Relaxed surfaces of SbNa3Sr2O6 (Fddd)

Miller indices refer to the conventional cell with roughly a = 6.8 Å, b = 9.8 Å, c = 20.8 Å. A slab's termination, or an adsorbate's site, needn't be the most stable one. Unless it was free, the lattice is the bulk crystal's, which may come from another functional.

A (103) slab (30 Na, 60 O, 10 Sb and 20 Sr atoms), relaxed in r2SCAN:
120
Lattice="9.7969 0 0 0 14.5384 0 0 0 25.8461" pbc="T T F"
Na 1.208 7.118 7.888
Na 3.69 14.387 7.888
Sr 6.057 2.377 7.999
O 5.573 4.833 8.013
Sr 6.215 7.214 7.964
O 8.625 7.225 7.994
Sr 8.638 9.646 7.999
O 9.122 12.102 8.013
O 6.071 14.494 7.994
Sr 8.48 14.484 7.964
Na 1.258 2.558 8.126
O 1.679 4.846 8.123
Na 8.841 4.89 8.145
O 3.64 6.786 8.113
Na 3.64 9.828 8.126
O 3.22 12.115 8.123
Na 5.855 12.159 8.145
O 1.259 14.055 8.113
O 3.621 2.848 8.18
O 1.277 10.117 8.18
O 8.58 2.447 8.405
Sb 3.632 4.813 8.374
O 6.116 9.717 8.405
Sb 1.267 12.082 8.374
O 3.73 4.831 10.34
O 1.169 12.101 10.34
Na 6.096 0.09 10.413
O 8.528 0.397 10.43
Sb 8.537 2.447 10.443
O 6.508 2.484 10.417
Na 6.198 4.847 10.396
Na 8.599 7.359 10.413
O 6.168 7.666 10.43
Sb 6.158 9.716 10.443
O 8.187 9.753 10.417
Na 8.497 12.117 10.396
Sr 1.214 0.12 10.548
Na 3.751 2.395 10.537
O 0.764 2.475 10.466
O 8.524 4.486 10.483
Sr 3.685 7.389 10.548
Na 1.147 9.665 10.537
O 4.135 9.744 10.466
O 6.171 11.755 10.483
Sr 1.181 4.865 10.553
Sr 3.717 12.134 10.553
O 3.697 0.055 10.902
O 1.202 7.324 10.902
O 8.574 2.431 12.49
O 6.121 9.7 12.49
O 1.653 0.074 12.923
Sb 3.68 0.074 12.923
O 5.707 0.074 12.923
Na 8.473 0.074 12.923
O 3.643 2.123 12.872
Na 1.199 2.426 12.899
Sr 6.124 2.48 12.859
Na 3.699 4.99 12.948
Sb 1.218 7.343 12.923
O 3.245 7.343 12.923
Na 6.223 7.343 12.923
O 8.989 7.343 12.923
O 1.256 9.393 12.872
Na 3.699 9.696 12.899
Sr 8.571 9.749 12.859
Na 1.199 12.259 12.948
Sr 8.571 4.936 12.987
O 1.256 5.293 12.974
Sr 6.124 12.206 12.987
O 3.643 12.562 12.974
O 6.121 4.986 13.357
O 8.574 12.255 13.357
O 3.697 0.093 14.944
O 1.202 7.362 14.944
Sr 1.214 0.027 15.299
Sr 3.717 2.552 15.293
Na 1.147 5.021 15.309
Sr 3.685 7.296 15.299
Sr 1.181 9.821 15.293
Na 3.751 12.29 15.309
Na 6.096 0.057 15.433
O 6.171 2.93 15.363
O 4.135 4.942 15.381
O 8.187 4.933 15.429
Sb 6.158 4.97 15.404
O 6.168 7.02 15.416
Na 8.599 7.327 15.433
O 8.524 10.2 15.363
O 0.764 12.211 15.381
O 6.508 12.202 15.429
Sb 8.537 12.239 15.404
O 8.528 14.289 15.416
O 1.169 2.585 15.507
Na 8.497 2.569 15.45
Na 6.198 9.838 15.45
O 3.73 9.854 15.507
O 6.116 4.969 17.441
O 8.58 12.238 17.441
Sb 1.267 2.603 17.473
Sb 3.632 9.873 17.473
O 1.259 0.63 17.733
Na 5.855 2.527 17.701
O 3.22 2.57 17.723
O 1.277 4.568 17.666
Na 3.64 4.858 17.72
O 3.64 7.9 17.733
O 1.679 9.839 17.723
Na 8.841 9.796 17.701
O 3.621 11.837 17.666
Na 1.258 12.127 17.72
O 9.122 2.584 17.833
Sr 8.638 5.039 17.847
O 5.573 9.853 17.833
Sr 6.057 12.308 17.847
O 6.071 0.191 17.852
Sr 8.48 0.202 17.882
Sr 6.215 7.471 17.882
O 8.625 7.461 17.852
Na 3.69 0.298 17.958
Na 1.208 7.567 17.958

A (010) slab (18 Na, 36 O, 6 Sb and 12 Sr atoms), relaxed in r2SCAN:
72
Lattice="6.7838 0 0 -3.3919 10.3837 0 0 0 28.5041" pbc="T T F"
O -0.848 2.596 7.907
Na -2.544 7.788 7.921
Sr 4.287 0.924 7.958
Sr 0.8 4.268 7.958
O 2.246 6.414 8.086
O -0.55 9.161 8.086
Na 0.757 1.004 8.243
Na 4.331 4.188 8.243
O -0.541 6.377 8.218
O 2.237 9.198 8.218
Sb 0.848 7.788 8.389
O 2.544 2.596 8.482
O 0.848 7.788 10.349
Na -0.848 2.596 10.354
O 3.981 1.142 10.491
O 1.088 1.154 10.528
Sb 2.544 2.596 10.507
O 1.107 4.05 10.491
O 4 4.038 10.528
Na -0.848 6.1 10.618
Sr 2.585 6.057 10.579
Sr -0.889 9.519 10.579
Na 2.544 9.476 10.618
O -2.544 7.788 11.011
O 2.544 2.596 12.523
Na 0.848 7.788 12.906
Sr 0.856 0.921 13.034
Na 4.247 0.971 13.002
Na 0.841 4.221 13.002
Sr 4.232 4.271 13.034
O -1.099 6.335 12.985
Sb -2.544 7.788 13.022
O 2.795 9.24 12.985
O 2.785 6.344 13.062
O -1.089 9.232 13.062
O -0.848 2.596 13.47
O -2.544 7.788 15.034
O 4.481 1.152 15.442
O 0.607 4.04 15.442
O 0.597 1.143 15.519
Sb -0.848 2.596 15.482
O 4.491 4.049 15.519
Sr -0.84 6.113 15.47
Na 2.551 6.163 15.502
Na -0.855 9.413 15.502
Sr 2.536 9.463 15.47
Na 2.544 2.596 15.598
O 0.848 7.788 15.981
O -0.848 2.596 17.493
Na 0.848 0.908 17.886
Sr 4.281 0.865 17.925
Sr 0.807 4.327 17.925
Na 4.24 4.284 17.886
O -0.608 6.346 17.976
O 2.285 6.334 18.013
Sb 0.848 7.788 17.997
O -0.589 9.242 18.013
O 2.304 9.229 17.976
O 2.544 2.596 18.155
Na -2.544 7.788 18.15
O 0.848 7.788 20.022
Sb 2.544 2.596 20.115
O 1.155 1.186 20.287
O 3.933 4.006 20.287
Na -0.939 6.196 20.261
Na 2.635 9.38 20.261
O 3.942 1.223 20.418
O 1.146 3.969 20.418
Sr 2.591 6.116 20.546
Sr -0.895 9.46 20.546
Na -0.848 2.596 20.584
O -2.544 7.788 20.597
